Relaxed point defects in Sc7Ir8K15O30 (C2/m)

Each is one defect in a periodic cell, named by the atoms that it adds and removes. Nearby atoms may have rearranged, and its site needn't be the most stable one. Unless it was free, the lattice is the bulk crystal's, which may come from another functional.

Ir in place of one O atom (Ir9K15O29Sc7, charge -2, atomic moments summing to 1 μB), loosely relaxed in r2SCAN:
60
Lattice="1.1857 0 -9.3943 0 -9.6364 0 -8.7432 -4.8182 0.2298" pbc="T T T"
O -6.128 -9.646 -9.05
O -6.125 -12.857 -8.976
O -6.152 -6.428 -8.928
K -4.14 -11.264 -8.335
K -4.163 -8.016 -8.301
K -4.116 -4.811 -8.299
O -2.153 -9.628 -7.656
O -2.18 -6.463 -7.573
O -2.163 -3.164 -7.601
Ir -0.764 -1.592 -7.559
Ir -0.776 -8.029 -7.544
Sc -0.737 -4.807 -7.515
O 0.591 -9.623 -7.4
O 0.667 -6.483 -7.384
O 0.653 -3.155 -7.415
K -6.11 -12.872 -6.356
K -6.306 -9.624 -6.325
K -6.13 -6.4 -6.341
O -4.33 -11.145 -5.709
O -4.339 -8.12 -5.674
Sc -2.886 -9.644 -5.598
Ir -2.832 -6.506 -5.556
O -4.129 -4.813 -5.633
Ir -2.814 -3.127 -5.572
O -1.418 -8.082 -5.531
O -1.403 -1.553 -5.55
Ir -1.103 -4.82 -5.13
K 0.578 -9.637 -4.748
K -8.019 -11.467 -4.448
K -8.005 -7.818 -4.431
O -6.151 -12.864 -3.668
O -6.189 -9.65 -3.744
Ir -4.816 -11.228 -3.637
Ir -4.84 -8.048 -3.615
O -6.155 -6.381 -3.636
O -3.407 -3.123 -3.56
O -3.447 -9.638 -3.535
O -3.453 -6.517 -3.531
Sc -4.748 -4.798 -3.543
K -1.422 -8.019 -2.882
K -1.371 -1.661 -2.903
K -1.688 -4.946 -2.484
O -8.434 -8.32 -1.863
O -8.203 -11.296 -1.822
Sc -6.865 -9.625 -1.751
O -8.108 -4.791 -1.846
Ir -6.736 -12.832 -1.649
O -5.384 -11.235 -1.614
O -5.421 -8.06 -1.577
Ir -6.818 -6.452 -1.621
O -5.146 -4.601 -1.537
K -3.39 -9.62 -0.903
K -3.5 -6.514 -0.812
K -3.337 -3.026 -0.842
O -1.379 -8.037 -0.227
O -1.345 -1.565 -0.24
O -1.401 -4.854 -0.082
Sc -8.725 -11.277 0.227
Sc -8.705 -8.01 0.164
Sc -8.689 -4.826 0.175

Ir in place of one K atom (Ir9K14O30Sc7, charge +2), loosely relaxed in r2SCAN:
60
Lattice="1.1857 0 -9.3943 0 -9.6364 0 -8.7432 -4.8182 0.2298" pbc="T T T"
Sc -7.485 -11.221 -9.153
O -6.113 -9.591 -9.073
Sc -7.55 -4.839 -9.1
O -6.171 -6.434 -8.982
O -6.16 -12.837 -8.591
K -3.998 -11.156 -8.499
K -4.119 -7.932 -8.337
K -4.175 -4.861 -8.237
O -2.118 -9.551 -7.659
O -2.22 -3.235 -7.632
Ir -0.65 -8.048 -7.453
O -2.054 -6.47 -7.49
Sc -0.832 -4.751 -7.459
Ir -0.832 -1.629 -7.536
O 0.534 -9.723 -7.344
O 0.567 -3.196 -7.35
O -7.826 -11.459 -7.004
Ir -5.913 -12.282 -6.582
K -6.142 -9.382 -6.373
K -6.159 -6.316 -6.348
O -4.349 -11.397 -5.737
Sc -2.709 -9.532 -5.627
O -4.126 -7.99 -5.645
O -4.123 -4.941 -5.598
Ir -2.923 -3.266 -5.641
O -1.548 -1.675 -5.561
Ir -2.728 -6.451 -5.495
O -1.314 -8.063 -5.435
O -1.478 -4.734 -5.418
K 0.586 -6.455 -4.668
K 0.555 -3.13 -4.716
K -8.081 -4.8 -4.523
O -6.205 -9.639 -3.785
Ir -4.955 -11.322 -3.739
O -3.552 -9.77 -3.659
O -6.192 -6.482 -3.663
Ir -4.805 -8.07 -3.64
Sc -4.834 -4.909 -3.582
O -3.519 -3.215 -3.636
O -6.28 -12.907 -3.5
O -3.409 -6.49 -3.49
K -1.421 -1.614 -2.863
K -1.379 -8.044 -2.782
K -1.454 -4.847 -2.813
O -8.141 -11.251 -1.765
O -8.223 -8.049 -1.843
O -5.345 -11.228 -1.726
Sc -6.793 -9.587 -1.728
O -8.079 -4.783 -1.728
O -5.395 -8.018 -1.63
Ir -6.796 -6.445 -1.645
Ir -6.728 -12.839 -1.535
O -5.415 -4.849 -1.504
K -3.345 -9.585 -0.947
K -3.404 -3.204 -0.915
K -3.401 -6.478 -0.803
O -1.39 -1.59 -0.187
O -1.316 -8.016 -0.121
O -1.388 -4.874 -0.043
Sc -8.735 -8.008 0.216

Ir in place of one K atom (Ir9K14O30Sc7, charge +1, atomic moments summing to 0.9 μB), loosely relaxed in r2SCAN:
60
Lattice="1.1857 0 -9.3943 0 -9.6364 0 -8.7432 -4.8182 0.2298" pbc="T T T"
Sc 1.173 -0.032 -9.365
Sc -7.501 -11.24 -9.154
O -6.129 -9.598 -9.048
O -6.187 -6.449 -8.978
O -6.185 -12.891 -8.745
K -4.006 -11.126 -8.45
K -4.117 -7.932 -8.331
K -4.185 -4.886 -8.268
O -2.121 -9.557 -7.65
O -2.267 -3.225 -7.639
Ir -0.651 -8.053 -7.48
O -2.042 -6.453 -7.511
Sc -0.873 -4.708 -7.462
Ir -0.845 -1.636 -7.536
O 0.53 -9.74 -7.36
O 0.57 -3.211 -7.336
O -7.777 -11.502 -7.038
Ir -5.864 -12.369 -6.681
K -6.142 -9.446 -6.331
K -6.17 -6.344 -6.347
O -4.443 -11.407 -5.633
Sc -2.703 -9.498 -5.602
O -4.133 -7.978 -5.647
O -4.132 -4.953 -5.601
Ir -2.963 -3.25 -5.63
O -1.578 -1.665 -5.56
O -1.285 -8.045 -5.452
Ir -2.722 -6.442 -5.512
O -1.481 -4.719 -5.429
K 0.554 -3.12 -4.701
K -8.049 -14.401 -4.53
K -8.09 -11.262 -4.479
O -6.158 -9.629 -3.732
O -6.198 -6.466 -3.658
Ir -4.862 -11.279 -3.601
O -3.46 -9.682 -3.623
Ir -4.786 -8.038 -3.627
Sc -4.837 -4.874 -3.585
O -3.469 -3.226 -3.604
O -6.222 -12.849 -3.517
O -3.397 -6.458 -3.505
K -1.424 -1.613 -2.868
K -1.368 -8.022 -2.804
K -1.44 -4.849 -2.827
O -8.155 -11.24 -1.782
O -8.232 -8.069 -1.836
O -8.112 -4.809 -1.771
Sc -6.779 -9.607 -1.706
Ir -6.758 -12.846 -1.552
O -5.366 -11.238 -1.59
O -5.387 -8.018 -1.611
Ir -6.809 -6.458 -1.645
O -5.438 -4.857 -1.513
K -3.352 -9.601 -0.954
K -3.425 -3.205 -0.922
K -3.403 -6.48 -0.823
O -1.345 -8.032 -0.156
O -1.408 -1.615 -0.195
O -1.406 -4.874 -0.047
Sc -0.002 -3.205 -0.011
